Relaxed point defects in Y4Rh3Pt9 (Pm-3n)

Each is one defect in a periodic cell, named by the atoms that it adds and removes. Nearby atoms may have rearranged, and its site needn't be the most stable one. Unless it was free, the lattice is the bulk crystal's, which may come from another functional.

One interstitial B atom (BPt36Rh12Y16), relaxed in r2SCAN with the lattice free:
65
Lattice="-8.156 -8.1792 0 -8.156 0 -8.1801 -16.3119 -16.3584 -16.3602" pbc="T T T"
Pt -28.539 -22.399 -20.449
Pt -26.481 -20.433 -20.449
Pt -24.468 -18.405 -20.449
Rh -22.493 -16.354 -20.449
Y -26.483 -22.469 -18.388
Rh -24.461 -20.443 -18.399
Y -22.439 -18.418 -18.388
Pt -20.383 -16.354 -18.305
Pt -24.461 -22.477 -16.359
Pt -22.424 -20.443 -16.359
Pt -24.461 -18.41 -16.359
Pt -22.424 -16.354 -16.354
Pt -18.342 -16.354 -16.354
Pt -18.342 -12.264 -16.359
Rh -20.383 -18.41 -16.349
Rh -20.383 -14.297 -16.349
Y -22.439 -22.469 -14.329
Pt -20.383 -20.431 -14.333
Y -22.422 -18.395 -14.313
Y -18.344 -18.395 -14.313
Pt -20.383 -16.354 -14.313
Pt -16.309 -16.354 -14.311
Y -22.422 -14.313 -14.313
Y -18.344 -14.313 -14.313
Pt -20.383 -12.276 -14.333
Rh -16.305 -12.264 -14.318
Y -18.327 -10.238 -14.329
Pt -16.301 -8.175 -14.311
Pt -20.383 -18.387 -12.269
Rh -18.345 -16.354 -12.269
Pt -20.383 -14.321 -12.269
Pt -16.312 -14.303 -12.269
Pt -18.325 -12.275 -12.269
Pt -14.285 -12.254 -12.269
Pt -16.298 -10.226 -12.269
Rh -14.265 -8.175 -12.269
Y -18.344 -18.395 -10.224
Pt -16.309 -16.354 -10.226
Y -18.344 -14.313 -10.224
Y -14.283 -14.29 -10.208
Rh -16.305 -12.264 -10.219
Pt -12.227 -12.252 -10.204
Y -18.327 -10.238 -10.208
Y -14.266 -10.216 -10.224
Pt -16.301 -8.175 -10.226
Pt -12.227 -8.175 -10.224
Y -14.266 -6.134 -10.224
Pt -12.227 -4.097 -10.204
Pt -16.305 -14.298 -8.178
Pt -14.268 -12.264 -8.178
Pt -16.305 -10.23 -8.178
Rh -12.227 -10.231 -8.188
Pt -14.268 -8.175 -8.183
Pt -10.186 -8.175 -8.183
Rh -12.227 -6.118 -8.188
Pt -10.186 -4.085 -8.178
Pt -12.227 -8.175 -6.232
Y -14.283 -10.238 -6.149
Y -10.171 -6.111 -6.149
Rh -8.149 -4.085 -6.138
Pt -12.227 -10.309 -4.088
B -12.227 -8.175 -4.088
Rh -10.117 -8.175 -4.088
Pt -8.142 -6.124 -4.088
Pt -6.129 -4.096 -4.088
